Relaxed structures from a DFT study of Hf(NEt2)4 adsorbed on bare β-Mo2N(001)

They can include metastable forms and reference structures, such as a clean host or a free molecule. Learned potentials proposed many of the starting structures, and made any amorphous part.

A slab (C16H40HfMo64N36), relaxed in r2SCAN+rVV10 with the first 48 atoms held:
157
Lattice="12.0144 0 0 0 12.0144 0 0 0 30" pbc="T T F"
Mo 3.004 0 5
Mo 9.011 0 5
Mo 0 3.004 5
Mo 6.007 3.004 5
Mo 3.004 6.007 5
Mo 9.011 6.007 5
Mo 0 9.011 5
Mo 6.007 9.011 5
N 4.505 1.502 5.111
N 10.513 1.502 5.111
N 1.502 4.505 5.111
N 7.509 4.505 5.111
N 4.505 7.509 5.111
N 10.513 7.509 5.111
N 1.502 10.513 5.111
N 7.509 10.513 5.111
Mo 0 0 5.221
Mo 6.007 0 5.221
Mo 3.004 3.004 5.221
Mo 9.011 3.004 5.221
Mo 0 6.007 5.221
Mo 6.007 6.007 5.221
Mo 3.004 9.011 5.221
Mo 9.011 9.011 5.221
Mo 1.502 1.502 6.975
Mo 7.509 1.502 6.975
Mo 4.505 4.505 6.975
Mo 10.513 4.505 6.975
Mo 1.502 7.509 6.975
Mo 7.509 7.509 6.975
Mo 4.505 10.513 6.975
Mo 10.513 10.513 6.975
N 3.004 0 7.085
N 9.011 0 7.085
N 0 3.004 7.085
N 6.007 3.004 7.085
N 3.004 6.007 7.085
N 9.011 6.007 7.085
N 0 9.011 7.085
N 6.007 9.011 7.085
Mo 4.505 1.502 7.196
Mo 10.513 1.502 7.196
Mo 1.502 4.505 7.196
Mo 7.509 4.505 7.196
Mo 4.505 7.509 7.196
Mo 10.513 7.509 7.196
Mo 1.502 10.513 7.196
Mo 7.509 10.513 7.196
N 7.522 7.509 9.041
Mo 8.999 9.017 9.048
N 10.509 10.5 9.035
N 1.495 1.493 9.078
N 7.52 1.511 9.073
N 4.516 4.516 9.075
N 10.522 4.522 9.058
N 1.482 7.505 9.053
N 4.502 10.504 9.078
Mo 6.002 0.005 9.174
Mo 3.022 2.985 9.173
Mo 9.035 3.039 9.183
Mo 6.035 6.023 9.198
Mo 11.99 6.018 9.227
Mo 2.977 8.984 9.184
Mo 11.994 11.99 9.19
Mo 9.024 0 9.29
Mo 6.011 2.995 9.291
Mo 12.007 3.012 9.322
Mo 3.003 6.016 9.312
Mo 9.014 5.984 9.334
Mo 0.04 9.018 9.327
Mo 6.011 9.004 9.293
Mo 2.997 12 9.299
Mo 1.551 4.484 10.915
Mo 7.51 10.524 10.932
Mo 4.521 1.494 10.958
Mo 10.515 1.504 10.961
Mo 7.498 4.474 10.963
Mo 4.496 7.513 10.959
Mo 1.537 10.545 10.961
Mo 7.484 1.436 11.053
Mo 1.534 1.508 11.06
Mo 4.5 4.459 11.052
Mo 7.454 7.441 11.065
Mo 10.448 7.604 11.107
N 8.95 9.067 11.131
Mo 4.551 10.519 11.058
Mo 10.577 10.562 11.052
Mo 10.458 4.473 11.184
Mo 1.566 7.516 11.157
N 8.973 2.949 11.305
N 3.028 9.058 11.332
N 0.031 0.04 11.372
N 3.041 2.959 11.372
N 0.076 5.925 11.36
N 5.952 5.969 11.366
N 5.997 12.009 11.383
H 2.583 5.23 12.756
H 8.192 6.761 12.927
H 0.987 2.917 13.04
H 11.97 9.36 12.967
H 10.363 10.248 13.06
H 7.597 4.569 13.168
H 10.472 2.225 13.254
H 6.962 8.063 13.307
N 1.679 7.035 13.365
H 4.204 7.625 13.404
N 10.647 4.329 13.469
Hf 11.58 6.397 13.525
N 10.314 8.18 13.463
C 11.04 9.46 13.533
H 8.67 9.458 13.647
C 2.112 5.66 13.671
C 7.837 7.504 13.679
H 8.195 3.026 13.825
C 0.463 2.571 13.943
C 11.012 2.955 13.898
H 1.23 4.995 13.868
H 1.78 9.017 13.922
H 0.553 1.482 13.982
C 8.126 4.096 14.014
C 8.96 8.466 14.022
H 4.044 9.281 13.985
H 9.353 5.822 14.196
C 2.237 8.079 14.243
C 3.766 8.248 14.198
C 9.482 4.733 14.279
H 4.1 5.664 14.519
H 7.479 6.898 14.512
H 11.836 11.072 14.663
H 0.978 2.975 14.815
C 3.087 5.382 14.806
H 10.594 2.778 14.898
H 7.47 4.258 14.874
C 11.349 10.117 14.879
H 3.09 4.307 15.003
H 4.245 7.944 15.13
H 9.025 8.559 15.11
H 9.729 4.561 15.332
H 1.909 7.906 15.276
H 0.019 9.516 15.476
H 10.453 10.328 15.465
H 2.819 5.897 15.726
N 11.618 6.353 15.663
H 0.787 4.642 15.756
H 10.585 8.119 15.991
C 0.138 5.221 16.412
H 8.916 6.37 16.547
C 10.908 7.256 16.56
H 11.355 4.517 16.715
C 9.68 6.673 17.266
H 11.586 7.656 17.33
H 1.665 6.359 17.471
C 0.938 5.568 17.67
H 9.925 5.803 17.878
H 9.24 7.425 17.926
H 1.479 4.687 18.021
H 0.299 5.908 18.486

A slab (C16H40HfMo64N36), relaxed in r2SCAN+rVV10 with the first 48 atoms held:
157
Lattice="12.0144 0 0 0 12.0144 0 0 0 30" pbc="T T F"
Mo 3.004 0 5
Mo 9.011 0 5
Mo 0 3.004 5
Mo 6.007 3.004 5
Mo 3.004 6.007 5
Mo 9.011 6.007 5
Mo 0 9.011 5
Mo 6.007 9.011 5
N 4.505 1.502 5.111
N 10.513 1.502 5.111
N 1.502 4.505 5.111
N 7.509 4.505 5.111
N 4.505 7.509 5.111
N 10.513 7.509 5.111
N 1.502 10.513 5.111
N 7.509 10.513 5.111
Mo 0 0 5.221
Mo 6.007 0 5.221
Mo 3.004 3.004 5.221
Mo 9.011 3.004 5.221
Mo 0 6.007 5.221
Mo 6.007 6.007 5.221
Mo 3.004 9.011 5.221
Mo 9.011 9.011 5.221
Mo 1.502 1.502 6.975
Mo 7.509 1.502 6.975
Mo 4.505 4.505 6.975
Mo 10.513 4.505 6.975
Mo 1.502 7.509 6.975
Mo 7.509 7.509 6.975
Mo 4.505 10.513 6.975
Mo 10.513 10.513 6.975
N 3.004 0 7.085
N 9.011 0 7.085
N 0 3.004 7.085
N 6.007 3.004 7.085
N 3.004 6.007 7.085
N 9.011 6.007 7.085
N 0 9.011 7.085
N 6.007 9.011 7.085
Mo 4.505 1.502 7.196
Mo 10.513 1.502 7.196
Mo 1.502 4.505 7.196
Mo 7.509 4.505 7.196
Mo 4.505 7.509 7.196
Mo 10.513 7.509 7.196
Mo 1.502 10.513 7.196
Mo 7.509 10.513 7.196
Mo 0.006 -0.001 9.034
N 1.488 1.5 9.037
N 10.507 4.492 9.048
N 10.507 10.525 9.046
N 7.538 1.516 9.081
N 4.5 4.496 9.075
Mo 11.999 5.987 9.127
N 1.493 7.503 9.067
N 7.518 7.516 9.081
N 4.514 10.517 9.08
Mo 6.036 0.021 9.203
Mo 2.974 2.986 9.187
Mo 5.992 6.021 9.175
Mo 3.004 8.991 9.172
Mo 9.027 9.04 9.208
Mo 3.01 0.008 9.282
Mo 8.972 0 9.337
Mo 6.018 2.992 9.322
Mo 9.062 3.007 9.288
Mo 12.007 3.022 9.331
Mo 2.993 6.001 9.291
Mo 9.011 5.988 9.325
Mo 6.008 9.018 9.297
Mo 11.994 9.004 9.287
Mo 4.49 1.508 10.944
Mo 7.457 4.537 10.942
Mo 1.512 10.494 10.911
Mo 1.504 4.53 10.957
Mo 4.495 7.52 10.956
Mo 10.508 7.496 10.959
Mo 7.49 10.492 10.967
Mo 10.591 1.414 11.099
Mo 1.563 1.542 11.053
Mo 4.503 4.553 11.052
Mo 7.471 7.495 11.058
Mo 1.534 7.567 11.052
Mo 4.453 10.511 11.059
Mo 10.473 10.457 11.062
N 0.068 11.966 11.104
Mo 7.404 1.45 11.195
Mo 10.513 4.483 11.175
N 0.006 6.03 11.223
N 3.033 3.053 11.345
N 8.888 3.049 11.445
N 5.968 6.04 11.387
N 3.012 9.009 11.383
N 8.977 8.968 11.388
N 5.937 11.969 11.353
H 11.31 10.945 12.949
H 1.534 1.971 13.127
H 8.005 5.864 13.091
H 4.612 2.552 13.209
H 6.901 3.831 13.205
H 10.361 6.732 13.209
H 7.517 11.012 13.186
H 9.534 11.238 13.186
H 0.477 3.854 13.298
H 1.386 0.165 13.357
H 0.406 5.598 13.44
N 10.713 0.904 13.471
N 7.297 1.775 13.467
Hf 9.424 2.596 13.548
N 10.546 4.632 13.463
C 10.531 11.465 13.574
H 5.61 0.586 13.835
C 1.237 1.146 13.811
C 11.993 4.67 13.84
C 6.631 3.03 13.915
C 10.003 5.936 13.908
C 5.114 3.036 14.054
H 4.758 4.071 14.088
C 8.507 6.053 14.051
C 6.63 0.684 14.224
C 7.244 11.316 14.206
C 11.831 1.375 14.303
H 8.243 7.068 14.36
H 11.704 2.448 14.463
H 1.95 1.233 14.635
H 6.512 10.592 14.568
H 8.105 5.359 14.79
H 10.408 9.748 14.821
H 8.139 11.226 14.817
H 7.049 3.32 14.89
H 10.458 6.216 14.865
C 10.725 10.788 14.93
H 4.785 2.54 14.969
H 11.775 10.774 15.231
H 11.727 0.945 15.303
H 6.531 0.989 15.274
C 0.364 4.605 15.319
H 1.455 4.562 15.374
H 8.866 0.778 15.685
N 9.304 2.802 15.665
H 10.145 11.243 15.731
H 11.972 3.737 15.836
H 0.052 5.493 15.87
H 9.755 4.799 16.003
C 8.899 1.607 16.393
C 9.434 3.933 16.573
H 7.324 4.495 16.698
H 7.871 1.698 16.783
H 10.849 1.166 17.265
H 10.238 3.756 17.304
C 8.172 4.301 17.358
C 9.799 1.208 17.564
H 9.51 0.223 17.94
H 8.353 5.205 17.945
H 7.875 3.515 18.055
H 9.72 1.909 18.397

A slab (C16H40HfMo64N36), relaxed in r2SCAN+rVV10 with the first 48 atoms held:
157
Lattice="12.0144 0 0 0 12.0144 0 0 0 30" pbc="T T F"
Mo 3.004 0 5
Mo 9.011 0 5
Mo 0 3.004 5
Mo 6.007 3.004 5
Mo 3.004 6.007 5
Mo 9.011 6.007 5
Mo 0 9.011 5
Mo 6.007 9.011 5
N 4.505 1.502 5.111
N 10.513 1.502 5.111
N 1.502 4.505 5.111
N 7.509 4.505 5.111
N 4.505 7.509 5.111
N 10.513 7.509 5.111
N 1.502 10.513 5.111
N 7.509 10.513 5.111
Mo 0 0 5.221
Mo 6.007 0 5.221
Mo 3.004 3.004 5.221
Mo 9.011 3.004 5.221
Mo 0 6.007 5.221
Mo 6.007 6.007 5.221
Mo 3.004 9.011 5.221
Mo 9.011 9.011 5.221
Mo 1.502 1.502 6.975
Mo 7.509 1.502 6.975
Mo 4.505 4.505 6.975
Mo 10.513 4.505 6.975
Mo 1.502 7.509 6.975
Mo 7.509 7.509 6.975
Mo 4.505 10.513 6.975
Mo 10.513 10.513 6.975
N 3.004 0 7.085
N 9.011 0 7.085
N 0 3.004 7.085
N 6.007 3.004 7.085
N 3.004 6.007 7.085
N 9.011 6.007 7.085
N 0 9.011 7.085
N 6.007 9.011 7.085
Mo 4.505 1.502 7.196
Mo 10.513 1.502 7.196
Mo 1.502 4.505 7.196
Mo 7.509 4.505 7.196
Mo 4.505 7.509 7.196
Mo 10.513 7.509 7.196
Mo 1.502 10.513 7.196
Mo 7.509 10.513 7.196
N 1.495 1.49 9.046
N 4.498 10.505 9.047
N 7.506 1.495 9.082
N 4.497 4.503 9.083
N 10.52 4.511 9.073
N 1.505 7.515 9.058
N 7.517 7.514 9.07
Mo 2.974 8.995 9.124
N 10.523 10.516 9.059
Mo 11.993 11.99 9.149
Mo 2.989 2.988 9.187
Mo 9.008 3.008 9.182
Mo 0.027 6.046 9.18
Mo 6.017 6.002 9.185
Mo 9.05 9.039 9.164
Mo 5.987 12 9.192
Mo 3.022 0.027 9.293
Mo 6.01 3.009 9.3
Mo 12.006 2.99 9.293
Mo 2.996 6.011 9.316
Mo 8.987 5.982 9.288
Mo 6.008 9.023 9.295
Mo 11.995 8.984 9.322
Mo 9.007 12.004 9.326
Mo 4.541 1.54 10.944
Mo 1.498 4.503 10.947
Mo 4.514 7.52 10.943
Mo 10.526 1.508 10.952
Mo 7.512 4.507 10.964
Mo 7.466 7.473 11.047
Mo 10.519 7.511 11
Mo 7.498 10.506 10.964
Mo 7.533 1.517 11.062
Mo 1.561 1.575 11.063
Mo 4.514 4.543 11.064
Mo 10.467 4.458 11.051
Mo 1.541 10.555 11.057
Mo 4.544 10.602 11.057
N 12.008 0.055 11.23
Mo 1.391 7.497 11.189
N 3.043 8.994 11.186
Mo 10.541 10.38 11.184
N 11.963 5.942 11.287
N 8.953 8.976 11.26
N 6.046 0.044 11.376
N 3.053 3.045 11.364
N 8.994 2.998 11.393
N 6.016 5.99 11.388
H 3.833 11.662 12.881
H 4.126 7.978 13.009
H 0.959 1.702 13.063
H 10.881 0.507 13.23
H 0.923 4.579 13.224
H 3.874 9.882 13.162
H 9.378 7.769 13.298
H 8.276 10.047 13.345
H 9.16 0.207 13.375
N 1.997 10.783 13.372
H 2.727 1.435 13.469
H 11.394 6.731 13.525
N 1.393 7.351 13.494
N 10.352 10.489 13.481
C 3.461 10.827 13.528
H 2.802 5.804 13.616
Hf 0.379 9.374 13.55
C 1.696 1.285 13.795
C 10.141 11.936 13.79
C 3.942 7.537 14
C 9.138 9.821 14.006
C 0.487 5.006 14.138
C 0.3 6.522 14.083
C 2.636 6.782 14.087
H 4.767 6.857 14.218
C 9.217 8.328 14.226
H 0.308 11.73 14.154
C 1.391 11.86 14.176
H 11.525 4.527 14.26
H 8.27 7.971 14.643
H 1.535 1.943 14.654
H 4.006 8.378 14.691
H 5.149 11.004 14.801
H 10.008 8.063 14.929
C 4.065 11.086 14.905
H 1.126 4.699 14.968
H 8.87 10.277 14.965
H 0.139 6.854 15.118
C 10.195 0.383 15.249
H 2.453 6.587 15.153
H 1.666 11.706 15.223
H 3.848 0.074 15.278
H 10.099 1.472 15.257
H 2.33 8.864 15.608
H 11.132 0.118 15.741
N 0.305 9.303 15.663
H 3.739 10.366 15.655
H 9.379 11.999 15.853
H 10.355 9.823 16.087
C 1.53 8.896 16.347
C 11.245 9.515 16.624
H 1.45 7.868 16.74
H 10.671 7.426 16.88
H 2.01 10.846 17.203
H 11.482 10.355 17.296
C 10.902 8.301 17.491
C 1.975 9.796 17.502
H 2.974 9.505 17.833
H 10.029 8.52 18.109
H 11.719 8.028 18.162
H 1.31 9.717 18.363

The free adsorbate (C16H40HfN4), relaxed in r2SCAN+rVV10:
61
C16H40HfN4
Hf -0.047 -0.005 -0.258
C 0.546 -0.509 3.814
C -0.492 -0.442 2.696
N -0.247 0.586 1.691
C -0.103 1.934 2.218
C -1.35 2.467 2.918
H 1.553 -0.589 3.4
H 0.511 0.374 4.453
H 0.362 -1.38 4.446
H -0.501 -1.414 2.185
H -1.493 -0.333 3.143
H 0.749 1.995 2.911
H 0.154 2.597 1.385
H -2.215 2.426 2.252
H -1.589 1.885 3.81
H -1.203 3.504 3.23
C -1.305 2.78 -1.181
C 0.174 2.798 -1.539
N 0.802 1.499 -1.361
C 2.09 1.396 -2.03
C 3.207 2.202 -1.37
H -1.473 2.456 -0.148
H -1.863 2.107 -1.835
H -1.734 3.78 -1.271
H 0.28 3.114 -2.589
H 0.677 3.573 -0.939
H 1.987 1.717 -3.079
H 2.378 0.341 -2.058
H 3.344 1.883 -0.334
H 2.984 3.27 -1.368
H 4.151 2.06 -1.901
C 3.713 -1.724 -0.238
C 2.416 -1.444 0.516
N 1.199 -1.614 -0.271
C 0.922 -2.978 -0.695
C 0.445 -3.891 0.433
H 3.787 -2.771 -0.537
H 3.782 -1.11 -1.137
H 4.575 -1.502 0.396
H 2.441 -0.404 0.875
H 2.393 -2.062 1.428
H 1.805 -3.421 -1.174
H 0.145 -2.939 -1.462
H -0.498 -3.522 0.844
H 0.28 -4.907 0.068
H 1.172 -3.944 1.246
C -1.139 -0.605 -3.371
C -2.275 -0.767 -2.373
N -1.821 -0.711 -0.996
C -2.846 -1.131 -0.049
C -3.994 -0.139 0.124
H -0.657 0.37 -3.271
H -1.51 -0.699 -4.392
H -0.374 -1.371 -3.217
H -3.039 0.001 -2.58
H -2.772 -1.736 -2.545
H -2.381 -1.291 0.931
H -3.251 -2.109 -0.356
H -4.71 -0.501 0.864
H -4.533 0.019 -0.811
H -3.608 0.826 0.462

A slab (C16H40HfMo64N36), relaxed in rev-vdW-DF2 with the first 48 atoms held:
157
Lattice="12.0456 0 0 0 12.0456 0 0 0 30.078" pbc="T T F"
Mo 3.012 0 5.013
Mo 9.034 0 5.013
Mo 0 3.012 5.013
Mo 6.023 3.012 5.013
Mo 3.012 6.023 5.013
Mo 9.034 6.023 5.013
Mo 0 9.034 5.013
Mo 6.023 9.034 5.013
N 4.517 1.506 5.124
N 10.54 1.506 5.124
N 1.506 4.517 5.124
N 7.529 4.517 5.124
N 4.517 7.529 5.124
N 10.54 7.529 5.124
N 1.506 10.54 5.124
N 7.529 10.54 5.124
Mo 0 0 5.235
Mo 6.023 0 5.235
Mo 3.012 3.012 5.235
Mo 9.034 3.012 5.235
Mo 0 6.023 5.235
Mo 6.023 6.023 5.235
Mo 3.012 9.034 5.235
Mo 9.034 9.034 5.235
Mo 1.506 1.506 6.993
Mo 7.529 1.506 6.993
Mo 4.517 4.517 6.993
Mo 10.54 4.517 6.993
Mo 1.506 7.529 6.993
Mo 7.529 7.529 6.993
Mo 4.517 10.54 6.993
Mo 10.54 10.54 6.993
N 3.012 0 7.103
N 9.034 0 7.103
N 0 3.012 7.103
N 6.023 3.012 7.103
N 3.012 6.023 7.103
N 9.034 6.023 7.103
N 0 9.034 7.103
N 6.023 9.034 7.103
Mo 4.517 1.506 7.215
Mo 10.54 1.506 7.215
Mo 1.506 4.517 7.215
Mo 7.529 4.517 7.215
Mo 4.517 7.529 7.215
Mo 10.54 7.529 7.215
Mo 1.506 10.54 7.215
Mo 7.529 10.54 7.215
Mo 0.005 0 9.088
N 1.494 1.51 9.063
N 7.552 1.516 9.102
N 4.514 4.512 9.096
N 10.53 4.501 9.078
N 1.498 7.524 9.095
N 7.537 7.534 9.103
N 4.525 10.545 9.101
N 10.533 10.549 9.066
Mo 6.051 0.02 9.215
Mo 2.989 3.002 9.204
Mo 6.013 6.036 9.197
Mo 12.028 6.001 9.171
Mo 3.016 9.021 9.194
Mo 9.047 9.057 9.224
Mo 3.015 0.004 9.302
Mo 6.033 3.005 9.338
Mo 9.073 3.001 9.31
Mo 12.036 3.029 9.349
Mo 3.001 6.018 9.312
Mo 9.041 6.009 9.344
Mo 6.027 9.045 9.316
Mo 12.03 9.03 9.308
Mo 9.007 0.008 9.352
Mo 4.501 1.504 10.979
Mo 1.514 4.535 10.995
Mo 7.482 4.552 10.981
Mo 4.507 7.538 10.997
Mo 10.535 7.526 11
Mo 1.519 10.519 10.958
Mo 7.507 10.526 11.004
Mo 10.616 1.425 11.143
Mo 1.561 1.534 11.079
Mo 4.518 4.555 11.08
Mo 7.496 7.526 11.088
Mo 1.534 7.578 11.086
Mo 4.469 10.534 11.09
Mo 10.509 10.506 11.089
Mo 7.44 1.491 11.229
Mo 10.555 4.525 11.212
N 0.071 12.002 11.165
N 0.016 6.055 11.275
N 3.035 3.048 11.364
N 5.988 6.056 11.401
N 3.02 9.031 11.402
N 9.009 9.01 11.399
N 5.967 12.017 11.358
N 8.95 3.063 11.455
H 11.284 10.958 12.973
H 8.064 5.974 13.147
H 1.542 1.903 13.178
H 4.647 2.822 13.23
H 7.003 3.937 13.204
H 9.494 11.305 13.21
H 0.462 3.801 13.346
H 10.459 6.771 13.264
H 7.368 11.062 13.262
H 1.401 0.091 13.449
N 10.735 0.902 13.533
N 7.303 1.856 13.493
N 10.585 4.656 13.509
H 0.455 5.562 13.461
Hf 9.45 2.616 13.596
C 10.504 11.493 13.607
H 5.569 0.724 13.881
C 1.245 1.087 13.887
C 6.699 3.151 13.935
C 12.041 4.648 13.883
C 10.073 5.977 13.965
C 5.185 3.249 14.096
C 8.577 6.149 14.112
H 4.901 4.313 14.175
C 6.601 0.797 14.271
C 7.171 11.437 14.286
C 11.87 1.326 14.381
H 8.356 7.185 14.42
H 11.758 2.4 14.584
H 1.964 1.199 14.716
H 6.43 10.755 14.729
H 10.348 9.727 14.797
H 7.152 3.433 14.906
H 8.144 5.474 14.862
H 10.541 6.24 14.931
C 10.685 10.765 14.946
H 8.1 11.344 14.859
H 4.828 2.74 15.003
H 6.512 1.13 15.323
H 11.742 10.719 15.25
H 11.757 0.856 15.372
H 1.495 4.53 15.405
C 0.396 4.601 15.363
N 9.343 2.795 15.726
H 8.937 0.756 15.758
H 10.106 11.2 15.77
H 12.019 3.746 15.907
H 0.114 5.514 15.906
H 9.778 4.81 16.049
C 8.963 1.593 16.468
C 9.464 3.939 16.629
H 7.345 4.51 16.758
H 7.929 1.668 16.869
H 10.937 1.173 17.329
H 10.28 3.772 17.364
C 8.201 4.305 17.421
C 9.881 1.208 17.638
H 9.601 0.214 18.021
H 8.387 5.212 18.017
H 7.898 3.511 18.118
H 9.8 1.914 18.476

A slab (C16H40HfMo64N36), relaxed in vdW-DF2 with the first 48 atoms held:
157
Lattice="12.3616 0 0 0 12.3616 0 0 0 30.867" pbc="T T F"
Mo 3.091 0 5.144
Mo 9.271 0 5.144
Mo 0 3.091 5.144
Mo 6.181 3.091 5.144
Mo 3.091 6.181 5.144
Mo 9.271 6.181 5.144
Mo 0 9.271 5.144
Mo 6.181 9.271 5.144
N 4.635 1.545 5.259
N 10.817 1.545 5.259
N 1.545 4.635 5.259
N 7.726 4.635 5.259
N 4.635 7.726 5.259
N 10.817 7.726 5.259
N 1.545 10.817 5.259
N 7.726 10.817 5.259
Mo 0 0 5.372
Mo 6.181 0 5.372
Mo 3.091 3.091 5.372
Mo 9.271 3.091 5.372
Mo 0 6.181 5.372
Mo 6.181 6.181 5.372
Mo 3.091 9.271 5.372
Mo 9.271 9.271 5.372
Mo 1.545 1.545 7.177
Mo 7.726 1.545 7.177
Mo 4.635 4.635 7.177
Mo 10.817 4.635 7.177
Mo 1.545 7.726 7.177
Mo 7.726 7.726 7.177
Mo 4.635 10.817 7.177
Mo 10.817 10.817 7.177
N 3.091 0 7.29
N 9.271 0 7.29
N 0 3.091 7.29
N 6.181 3.091 7.29
N 3.091 6.181 7.29
N 9.271 6.181 7.29
N 0 9.271 7.29
N 6.181 9.271 7.29
Mo 4.635 1.545 7.404
Mo 10.817 1.545 7.404
Mo 1.545 4.635 7.404
Mo 7.726 4.635 7.404
Mo 4.635 7.726 7.404
Mo 10.817 7.726 7.404
Mo 1.545 10.817 7.404
Mo 7.726 10.817 7.404
Mo 0.004 0.002 9.326
N 1.533 1.55 9.316
N 4.639 4.623 9.348
N 10.81 4.621 9.344
N 1.535 7.718 9.342
N 10.808 10.836 9.323
N 7.763 1.568 9.395
Mo 6.175 6.187 9.439
Mo 12.349 6.165 9.379
N 7.741 7.731 9.354
Mo 3.084 9.245 9.446
N 4.645 10.823 9.364
Mo 6.215 0.024 9.501
Mo 3.075 3.074 9.452
Mo 9.285 9.291 9.471
Mo 3.093 0 9.582
Mo 6.195 3.068 9.642
Mo 9.353 3.094 9.639
Mo 12.339 3.103 9.643
Mo 9.268 6.149 9.643
Mo 3.084 6.18 9.59
Mo 6.171 9.272 9.599
Mo 12.338 9.26 9.589
Mo 9.223 0.002 9.657
Mo 4.608 1.551 11.281
Mo 1.552 4.676 11.281
Mo 7.687 4.652 11.298
Mo 4.632 7.736 11.3
Mo 10.835 7.709 11.293
Mo 1.551 10.813 11.258
Mo 7.71 10.786 11.303
Mo 10.903 1.467 11.424
Mo 1.599 1.6 11.371
Mo 4.608 4.684 11.383
Mo 7.683 7.709 11.389
Mo 1.584 7.796 11.394
Mo 10.761 10.733 11.384
Mo 4.572 10.808 11.404
Mo 10.764 4.57 11.55
N 12.36 6.183 11.527
N 0.058 12.313 11.466
Mo 7.568 1.455 11.578
N 3.106 3.135 11.682
N 6.141 6.197 11.697
N 9.234 9.215 11.713
N 3.094 9.267 11.716
N 6.08 12.284 11.717
N 9.134 3.081 11.896
H 11.571 11.341 13.46
H 6.951 3.839 13.643
H 8.191 5.972 13.57
H 1.513 1.63 13.674
H 10.577 6.791 13.738
H 7.669 11.292 13.73
H 9.831 11.625 13.726
H 4.688 2.51 13.757
H 0.327 3.804 13.875
H 0.331 5.553 13.862
N 7.465 1.796 13.954
N 10.755 4.67 13.951
Hf 9.659 2.582 14.095
C 10.822 11.798 14.14
H 1.35 12.275 14.148
N 11.032 0.915 14.182
C 12.23 4.68 14.336
H 5.8 0.558 14.376
C 6.735 3.063 14.387
C 10.204 6 14.417
C 1.25 0.941 14.495
C 8.685 6.134 14.532
C 5.204 3.011 14.581
H 4.822 4.036 14.628
C 6.82 0.677 14.75
C 7.455 11.647 14.745
H 8.44 7.153 14.852
C 12.212 1.269 15.036
H 10.646 9.961 15.238
H 6.744 10.942 15.183
H 2 1.114 15.274
H 12.169 2.33 15.251
H 7.161 3.398 15.34
H 8.255 5.446 15.258
H 8.373 11.592 15.323
H 10.628 6.247 15.394
C 10.976 10.983 15.449
H 4.927 2.508 15.509
H 6.736 0.996 15.796
C 0.263 4.728 15.834
H 12.018 10.926 15.774
H 1.35 4.613 15.891
H 12.098 0.779 16.008
N 9.505 2.797 16.248
H 9.217 0.727 16.334
H 0.018 5.684 16.3
H 10.38 11.37 16.274
H 12.166 3.937 16.425
H 9.844 4.842 16.567
C 9.184 1.57 17.02
C 9.556 3.974 17.147
H 7.413 4.478 17.223
H 8.153 1.599 17.406
H 11.171 1.284 17.916
H 10.351 3.846 17.896
C 8.248 4.308 17.908
C 10.12 1.251 18.213
H 8.392 5.22 18.496
H 9.902 0.247 18.589
H 7.957 3.514 18.599
H 9.983 1.947 19.043
